Relaxed crystal structures

BeW2N4 (R3m), relaxed in r2SCAN:
{"group": "R3m", "cell": {"a": 2.882, "c": 26.795}, "sites": [["W", "3a", 0, 0, 0.7125], ["W", "3a", 0, 0, 0.5249], ["Be", "3a", 0, 0, 0.9413], ["N", "3a", 0, 0, -0.0002], ["N", "3a", 0, 0, 0.0928], ["N", "3a", 0, 0, 0.1447], ["N", "3a", 0, 0, 0.2425]]}

BeW2CN2 (R3m), relaxed in r2SCAN:
{"group": "R3m", "cell": {"a": 2.879, "c": 23.645}, "sites": [["W", "3a", 0, 0, 0.3859], ["W", "3a", 0, 0, 0.5051], ["Be", "3a", 0, 0, 0.9322], ["C", "3a", 0, 0, 0.1141], ["N", "3a", 0, 0, 0], ["N", "3a", 0, 0, 0.2311]]}
